Relaxed structures: Zn0.8125Cd0.1875Se/Zn0.8125Mg0.1875Se on Zn0.8125Mg0.1875Se(001)

Each layer is strained to the substrate's lattice, and an alloy is one quasirandom cell.

Bulk Zn0.8125Cd0.1875Se, strained in its (001) plane (3 Cd, 16 Se and 13 Zn atoms), relaxed in r2SCAN+rVV10:
32
Lattice="8.0624 0 0 0 8.0624 0 0 0 11.5439" pbc="T T T"
Zn 0.021 0.015 0.689
Zn 4.001 0.022 0.681
Zn 0.026 4.012 0.694
Cd 4.001 4.024 0.694
Se 6.048 0.106 2.032
Se 2.002 0 2.136
Se 6.153 3.926 2.161
Se 1.908 4.035 2.264
Zn 1.98 1.98 3.608
Zn 6.084 1.975 3.606
Zn 1.975 6.085 3.609
Cd 6.09 6.09 3.607
Se 4.035 1.907 4.951
Se 0 2.002 5.078
Se 3.927 6.154 5.054
Se 0.105 6.048 5.183
Zn 0.015 0.021 6.526
Zn 4.011 0.026 6.523
Zn 0.021 4.001 6.534
Cd 4.024 4.001 6.52
Se 2.004 0.014 7.941
Se 6.054 0.001 7.914
Se 6.153 4.028 8.037
Se 1.919 4.023 8.059
Zn 1.982 1.983 9.379
Zn 6.084 1.978 9.377
Zn 1.978 6.083 9.382
Zn 6.081 6.081 9.379
Se 4.023 1.919 10.699
Se 4.028 6.154 10.722
Se 0.014 2.004 10.819
Se 0.001 6.054 10.845

A superlattice of the two layers (5 Cd, 5 Mg, 48 Se and 38 Zn atoms), relaxed in r2SCAN:
96
Lattice="8.0624 0 0 0 8.0624 0 0 0 34.4226" pbc="T T T"
Zn 0.036 0.029 0.705
Zn 3.988 0.038 0.711
Zn 0.039 3.995 0.719
Cd 3.986 4.005 0.719
Se 6.052 0.111 2.036
Se 1.997 0.017 2.171
Se 6.152 3.92 2.168
Se 1.907 4.023 2.3
Zn 1.98 1.981 3.643
Zn 6.086 1.973 3.616
Zn 1.972 6.087 3.619
Cd 6.089 6.091 3.607
Se 4.042 1.908 4.966
Se 8.056 2.003 5.094
Se 3.928 6.155 5.057
Se 0.101 6.051 5.187
Zn 0.013 0.022 6.529
Zn 4.013 0.025 6.527
Zn 0.02 4.006 6.533
Cd 4.028 4.005 6.525
Se 2.004 0.015 7.941
Se 6.055 0.002 7.917
Se 6.157 4.031 8.042
Se 1.918 4.026 8.061
Zn 1.983 1.983 9.38
Zn 6.085 1.98 9.378
Zn 1.979 6.085 9.382
Zn 6.084 6.085 9.38
Se 4.025 1.917 10.7
Se 4.03 6.158 10.72
Se 0.014 2.002 10.823
Se 0.001 6.059 10.848
Zn 0.021 0.015 12.243
Zn 4.005 0.02 12.23
Zn 0.023 4.014 12.233
Cd 4.002 4.028 12.231
Se 6.044 0.102 13.588
Se 6.151 3.925 13.702
Se 2.008 8.056 13.68
Se 1.907 4.041 13.794
Zn 1.988 1.984 15.126
Zn 6.074 1.978 15.154
Zn 1.982 6.081 15.151
Cd 6.074 6.083 15.157
Se 4.019 1.962 16.499
Se 0.015 1.998 16.587
Se 3.917 6.1 16.631
Se 0.106 6.053 16.716
Zn 0.029 0.034 18.046
Zn 3.995 0.04 18.015
Zn 0.034 3.991 18.041
Mg 4.002 3.995 18.026
Se 6.042 0.054 19.381
Se 6.098 3.968 19.446
Se 2.012 0.02 19.483
Se 1.967 4.012 19.545
Zn 1.991 1.992 20.923
Zn 6.068 1.987 20.875
Zn 1.988 6.069 20.898
Mg 6.064 6.064 20.872
Se 4.042 1.968 22.269
Se 8.049 2.009 22.336
Se 3.982 6.1 22.309
Se 0.043 6.045 22.377
Zn 0.009 0.008 23.747
Zn 4.018 0.016 23.738
Zn 0.015 4.016 23.766
Mg 4.028 4.026 23.755
Se 6.051 8.061 25.139
Se 2.008 0.006 25.153
Se 1.968 4.026 25.225
Se 6.104 4.03 25.213
Zn 1.993 1.99 26.577
Zn 6.07 1.988 26.574
Zn 1.991 6.071 26.58
Zn 6.071 6.071 26.577
Se 4.027 1.966 27.931
Se 4.032 6.104 27.943
Se 0.006 2.008 27.994
Se -0.001 6.047 28.009
Zn 0.006 0.007 29.389
Zn 4.016 0.014 29.391
Zn 0.016 4.016 29.406
Mg 4.028 4.028 29.4
Se 6.054 0.042 30.768
Se 6.105 3.979 30.847
Se 1.999 8.049 30.803
Se 1.966 4.043 30.882
Zn 1.983 1.988 32.217
Zn 6.082 1.983 32.251
Zn 1.978 6.074 32.267
Mg 6.082 6.068 32.275
Se 4.013 1.914 33.572
Se 0.025 2.01 33.683
Se 3.971 6.159 33.667
Se 0.06 6.043 33.786
